Relaxed structures: Pm-3m YbIn(111) on Pmmn Cu3Al(100)

2 cells of YbIn(111) on 2 of Cu3Al(100), with [10-1] along [010]; the film is strained by −1.8% and −3.7% in the plane and +1.0% along its normal. The learned potential PET-MAD placed the film on the substrate, for up to three pairs of terminations. DFT then relaxed up to 6 Å on each side of the interface, with the rest of the substrate held and the rest of the film rigid, and the same atoms of each slab alone.

The interface (12 Al, 36 Cu, 12 In and 12 Yb atoms), relaxed in r2SCAN+rVV10:
72
Lattice="0 5.0961 0 -8.9964 0 0 0 0 38.4" pbc="T T F"
Al -5.239 2.546 6.83
Al -0.741 2.546 6.83
Cu -7.488 1.272 6.922
Cu -2.99 1.272 6.922
Cu -7.492 3.82 6.922
Cu -2.994 3.82 6.922
Cu -5.243 5.094 6.922
Cu -0.745 5.094 6.922
Al -8.262 0 8.986
Al -3.764 0 8.986
Cu -6.018 1.283 8.996
Cu -1.52 1.283 8.996
Cu -8.276 2.546 8.999
Cu -3.778 2.546 8.999
Cu -6.02 3.812 8.994
Cu -1.522 3.812 8.994
Cu -7.493 1.27 11.065
Cu -2.995 1.27 11.065
Al -5.253 2.549 11.068
Al -0.755 2.549 11.068
Cu -7.493 3.824 11.065
Cu -2.994 3.824 11.065
Cu -5.249 5.095 11.062
Cu -0.75 5.095 11.062
Cu -1.516 1.276 13.143
Cu -8.245 2.547 13.147
Cu -1.517 3.819 13.144
Al -3.762 5.095 13.144
Cu -6.021 1.282 13.156
Cu -3.758 2.547 13.15
Cu -6.021 3.813 13.156
Al -8.26 5.095 13.155
Cu -2.979 1.281 15.218
Al -0.731 2.547 15.206
Cu -2.98 3.812 15.22
Cu -5.246 5.095 15.203
Cu -0.736 5.095 15.234
Cu -7.481 1.261 15.251
Al -5.218 2.546 15.272
Cu -7.482 3.833 15.25
Al -3.743 0.001 17.222
Cu -6.032 1.285 17.325
Cu -1.535 1.259 17.294
Cu -8.24 2.549 17.306
Cu -6.032 3.811 17.324
Cu -1.534 3.837 17.296
Al -8.274 0.001 17.437
Cu -3.762 2.549 17.455
In -0.8 2.544 19.454
In -5.269 5.093 19.545
Yb -6.829 2.545 20.011
Yb -2.261 5.092 20.127
In -3.857 2.543 21.318
In -8.287 5.093 21.391
Yb -0.866 2.544 22.528
Yb -5.319 5.092 22.575
In -6.863 2.544 23.497
In -2.341 5.093 23.563
Yb -3.873 2.544 24.684
Yb -8.371 5.092 24.684
In -0.874 2.544 25.774
In -5.373 5.092 25.774
Yb -6.889 2.543 26.89
Yb -2.39 5.091 26.89
In -3.9 2.543 28.114
In -8.398 5.091 28.114
Yb -0.928 2.543 29.167
Yb -5.426 5.091 29.167
In -6.955 2.546 30.23
In -2.457 5.094 30.23
Yb -3.959 2.542 31.478
Yb -8.457 5.09 31.478

The strained slab of Pm-3m YbIn(111) alone (12 In and 12 Yb atoms), relaxed in r2SCAN+rVV10:
24
Lattice="0 5.0961 0 -8.9964 0 0 0 0 25.6" pbc="T T F"
In -0.741 2.544 6.831
In -5.315 5.091 6.815
Yb -2.324 5.092 7.676
Yb -6.785 2.542 7.805
In -8.355 5.091 8.648
In -3.817 2.544 8.673
Yb -0.833 2.543 9.984
Yb -5.359 5.092 9.964
In -6.846 2.543 11.106
In -2.35 5.091 11.07
Yb -3.863 2.544 12.144
Yb -8.361 5.092 12.144
In -0.864 2.544 13.235
In -5.362 5.092 13.235
Yb -6.878 2.542 14.351
Yb -2.38 5.09 14.351
In -3.889 2.543 15.575
In -8.387 5.091 15.575
Yb -0.918 2.542 16.627
Yb -5.416 5.09 16.627
In -6.944 2.546 17.691
In -2.446 5.093 17.691
Yb -3.949 2.542 18.939
Yb -8.447 5.09 18.939

The interface (12 Al, 36 Cu, 12 In and 12 Yb atoms), relaxed in r2SCAN+rVV10:
72
Lattice="0 5.0961 0 -8.9964 0 0 0 0 38.4" pbc="T T F"
Al -5.239 2.546 6.979
Al -0.741 2.546 6.979
Cu -7.488 1.272 7.072
Cu -2.99 1.272 7.072
Cu -7.492 3.82 7.072
Cu -2.994 3.82 7.072
Cu -5.243 5.094 7.072
Cu -0.745 5.094 7.072
Al -8.262 0 9.136
Al -3.764 0 9.136
Cu -6.018 1.283 9.146
Cu -1.52 1.283 9.146
Cu -8.276 2.546 9.149
Cu -3.778 2.546 9.149
Cu -6.02 3.812 9.144
Cu -1.522 3.812 9.144
Cu -7.493 1.27 11.215
Cu -2.995 1.27 11.215
Al -5.253 2.549 11.217
Al -0.755 2.549 11.217
Cu -7.493 3.824 11.215
Cu -2.994 3.824 11.215
Cu -5.249 5.095 11.212
Cu -0.75 5.095 11.212
Al -3.753 0.01 13.287
Cu -6.014 1.276 13.312
Cu -1.524 1.285 13.295
Cu -3.745 2.537 13.296
Cu -8.243 2.558 13.296
Cu -6.023 3.811 13.295
Cu -1.516 3.82 13.313
Al -8.252 5.085 13.287
Cu -0.716 0.031 15.338
Cu -5.214 5.066 15.339
Cu -7.533 1.272 15.351
Al -0.708 2.513 15.362
Al -5.206 2.584 15.362
Cu -3.035 3.825 15.351
Cu -2.966 1.272 15.473
Cu -7.464 3.824 15.473
Cu -6.029 1.255 17.158
Cu -1.531 3.843 17.158
Al -3.784 0.028 17.622
Al -8.283 5.07 17.621
Cu -1.539 1.291 17.666
Cu -8.28 2.539 17.663
Cu -3.782 2.559 17.662
Cu -6.038 3.806 17.666
Yb -6.089 1.294 19.68
Yb -1.591 3.8 19.68
In -0.077 1.274 20.184
In -4.575 3.82 20.183
Yb -3.072 1.265 21.448
Yb -7.57 3.829 21.448
In -6.065 1.278 22.748
In -1.567 3.817 22.747
Yb -0.042 1.273 23.565
Yb -4.54 3.822 23.565
In -2.999 1.273 24.803
In -7.497 3.821 24.803
Yb -5.998 1.273 25.894
Yb -1.499 3.821 25.894
In -8.963 1.276 26.946
In -4.464 3.824 26.946
Yb -2.951 1.273 28.134
Yb -7.449 3.822 28.134
In -5.935 1.27 29.658
In -1.436 3.818 29.658
Yb -8.911 1.274 30.537
Yb -4.413 3.822 30.537
In -2.888 1.276 31.307
In -7.386 3.824 31.307

The strained slab of Pm-3m YbIn(111) alone (12 In and 12 Yb atoms), relaxed in r2SCAN+rVV10:
24
Lattice="0 5.0961 0 -8.9964 0 0 0 0 25.6" pbc="T T F"
Yb -6.096 1.276 6.919
Yb -1.598 3.824 6.919
In -0.083 1.276 7.984
In -4.581 3.824 7.983
Yb -3.073 1.276 9.107
Yb -7.571 3.824 9.107
In -6.052 1.276 10.214
In -1.554 3.825 10.214
Yb -0.039 1.276 11.315
Yb -4.537 3.824 11.315
In -3.011 1.276 12.415
In -7.51 3.824 12.415
Yb -6.01 1.276 13.505
Yb -1.512 3.824 13.505
In -8.975 1.28 14.558
In -4.477 3.828 14.558
Yb -2.963 1.277 15.745
Yb -7.462 3.825 15.745
In -5.947 1.274 17.27
In -1.449 3.822 17.27
Yb -8.924 1.277 18.148
Yb -4.425 3.825 18.148
In -2.9 1.279 18.919
In -7.398 3.827 18.919
